Relaxed point defects in Ni7PdSi8 (P-1)

Each is one defect in a periodic cell, named by the atoms that it adds and removes. Nearby atoms may have rearranged, and its site needn't be the most stable one. Unless it was free, the lattice is the bulk crystal's, which may come from another functional.

One interstitial C atom (CNi28Pd4Si32), relaxed in PBEsol with the lattice free:
65
Lattice="-4.1008 3.7646 6.7502 8.2839 -7.6105 0.0982 2.8515 11.3611 6.7319" pbc="T T T"
Ni 5.451 -4.993 0.929
Si 4.301 -2.815 0.89
Ni 1.334 -1.159 0.899
Si 0.261 0.918 0.889
Ni 0.93 2.54 2.49
Si 7.012 -4.217 2.622
Ni 5.066 -1.233 2.598
Si 2.869 -0.395 2.561
Ni 1.342 -1.205 4.197
Si 0.285 0.991 4.218
Ni 2.548 1.145 4.24
Si 3.883 4.676 4.239
Ni 5.472 -4.968 4.28
Si 4.443 -2.852 4.268
Ni 6.705 -2.663 4.312
Ni 8.923 -1.22 4.322
Si 4.795 0.32 4.275
Si 7.92 0.97 4.309
Ni 4.869 2.564 4.257
Si 0.59 4.039 4.262
Si 3.136 2.813 5.792
Ni 2.127 4.911 5.836
Si 2.088 7.169 5.833
Si 2.766 -0.471 5.883
Ni 0.893 2.521 5.93
Si -1.327 3.396 5.926
Si 6.397 3.417 5.91
Pd 4.467 6.369 5.895
Si 7.466 -1.069 6.03
Ni 6.346 1.126 5.969
Ni 8.58 2.543 5.97
Pd 5.114 -1.254 6.093
Ni 4.723 2.768 7.309
Pd 2.546 1.153 7.606
Si 0.698 4.087 7.622
Si 3.713 4.773 7.576
Ni -1.524 4.935 7.637
Ni 6.087 4.994 7.603
Si -0.478 8.548 7.632
Pd 1.889 8.742 7.616
Si 8.301 4.097 7.655
Ni 0.691 6.349 7.663
Si 4.251 7.933 7.694
Si 5.006 0.561 7.846
C 5.117 2.247 9.122
Si 6.448 3.5 9.315
Ni 2.246 4.822 9.346
Ni 4.464 6.267 9.309
Si 6.72 6.523 9.325
Si 2.26 7.082 9.345
Ni 0.272 10.149 9.29
Si 2.562 10.388 9.332
Ni 1.526 12.493 9.267
Si 3.248 2.711 9.377
Si -0.872 6.465 9.351
Ni 5.691 8.685 9.359
Ni -1.849 8.562 9.539
Ni 2.016 8.722 10.946
Si 0.01 11.762 10.925
Ni 6.079 4.966 11.045
Si 4.21 7.854 11
Ni 1.56 12.495 12.638
Si 6.779 6.54 12.716
Ni 5.697 8.627 12.708
Si 2.727 10.308 12.663
